Relaxed structures: Fm-3m TaC(100) on P4/mmm NbRu(101)

4 cells of TaC(100) on 3 of NbRu(101), with [001] along [10-1]; the film is strained by +2.3% and +2.3% in the plane and −0.4% along its normal. The learned potential PET-MAD placed the film on the substrate, for up to three pairs of terminations. DFT then relaxed up to 6 Å on each side of the interface, with the rest of the substrate held and the rest of the film rigid, and the same atoms of each slab alone.

The interface (24 C, 18 Nb, 18 Ru and 24 Ta atoms), relaxed in r2SCAN+rVV10:
84
Lattice="0 4.559 0 -9.1159 0 0 0 0 38.4" pbc="T T F"
Nb -6.076 3.106 6.861
Nb -3.038 3.106 6.861
Nb 0.001 3.106 6.861
Ru -7.59 0.832 7.094
Ru -4.551 0.832 7.094
Ru -1.513 0.832 7.094
Ru -7.598 3.11 9.077
Ru -4.559 3.11 9.077
Ru -1.52 3.11 9.077
Nb -9.114 0.823 9.165
Nb -6.075 0.823 9.165
Nb -3.036 0.823 9.165
Ru -7.597 0.763 11.409
Ru -4.558 0.763 11.409
Ru -1.519 0.763 11.409
Nb -6.077 3.042 11.409
Nb -3.039 3.042 11.409
Nb 0 3.042 11.409
Nb -9.108 0.222 13.568
Nb -6.078 0.249 13.599
Nb -3.048 0.222 13.568
Ru -7.576 2.488 13.796
Ru -4.579 2.488 13.796
Ru -1.52 2.464 13.769
Ru -1.52 0.099 15.876
Ru -7.593 0.212 15.941
Ru -4.563 0.212 15.941
Nb -9.108 2.427 15.89
Nb -3.048 2.427 15.89
Nb -6.078 2.528 16.002
Ru -1.52 2.28 17.918
Ru -7.691 2.521 18.075
Ru -4.464 2.52 18.075
Nb -2.974 0.044 18.253
Nb -0.066 0.044 18.253
Nb -6.078 0.413 18.32
C -1.52 1.072 19.883
C -8.374 3.373 20.182
C -3.782 3.373 20.182
C -6.078 0.986 20.441
Ta -6.078 3.263 20.536
Ta -1.52 3.361 20.514
Ta -8.295 1.133 20.57
Ta -3.861 1.133 20.57
Ta -6.078 1.035 22.645
Ta -8.415 3.373 22.62
Ta -3.74 3.373 22.62
C -8.352 1.083 22.688
C -3.804 1.083 22.688
Ta -1.52 1.06 22.66
C -6.078 3.342 22.663
C -1.52 3.336 22.664
Ta -8.332 1.071 24.829
Ta -3.823 1.071 24.829
C -1.52 1.075 24.835
Ta -6.078 3.349 24.836
C -8.361 3.352 24.84
C -3.794 3.352 24.84
Ta -1.52 3.355 24.815
C -6.078 1.071 24.868
C -8.357 1.072 27.066
Ta -6.078 1.072 27.066
C -3.799 1.072 27.066
Ta -1.52 1.072 27.066
Ta -8.357 3.351 27.066
C -6.078 3.351 27.066
Ta -3.799 3.351 27.066
C -1.52 3.351 27.066
Ta -8.357 1.071 29.228
Ta -3.799 1.071 29.228
Ta -6.078 3.351 29.228
Ta -1.52 3.351 29.228
C -6.079 1.071 29.298
C -1.521 1.071 29.298
C -8.358 3.35 29.298
C -3.8 3.35 29.298
Ta -6.075 1.074 31.344
Ta -1.517 1.074 31.344
Ta -8.354 3.353 31.344
Ta -3.796 3.353 31.344
C -8.355 1.071 31.552
C -3.797 1.071 31.552
C -6.076 3.351 31.552
C -1.518 3.351 31.552

The strained slab of Fm-3m TaC(100) alone (24 C and 24 Ta atoms), relaxed in r2SCAN+rVV10:
48
Lattice="0 4.559 0 -9.1159 0 0 0 0 25.6" pbc="T T F"
C -6.077 1.062 7.224
C -1.519 1.062 7.224
C -8.356 3.342 7.224
C -3.798 3.342 7.224
Ta -8.356 1.062 7.397
Ta -3.798 1.062 7.397
Ta -6.077 3.342 7.397
Ta -1.519 3.342 7.397
C -8.356 1.062 9.455
Ta -6.077 1.062 9.507
C -3.798 1.062 9.455
Ta -1.519 1.062 9.507
Ta -8.356 3.342 9.507
C -6.077 3.341 9.455
Ta -3.798 3.342 9.507
C -1.519 3.341 9.455
Ta -8.355 1.063 11.656
C -6.076 1.063 11.697
Ta -3.797 1.063 11.656
C -1.518 1.063 11.697
C -8.355 3.343 11.697
Ta -6.077 3.342 11.656
C -3.797 3.343 11.697
Ta -1.519 3.342 11.656
C -8.356 1.062 13.903
Ta -6.077 1.062 13.903
C -3.798 1.062 13.903
Ta -1.519 1.062 13.903
Ta -8.356 3.342 13.903
C -6.077 3.342 13.903
Ta -3.798 3.342 13.903
C -1.519 3.342 13.903
Ta -8.356 1.061 16.065
C -6.078 1.061 16.135
Ta -3.798 1.061 16.065
C -1.52 1.061 16.135
C -8.357 3.34 16.135
Ta -6.077 3.341 16.065
C -3.799 3.34 16.135
Ta -1.519 3.341 16.065
Ta -6.074 1.064 18.181
Ta -1.516 1.064 18.181
Ta -8.353 3.344 18.181
Ta -3.795 3.344 18.181
C -8.354 1.062 18.389
C -3.796 1.062 18.389
C -6.075 3.341 18.389
C -1.517 3.341 18.389
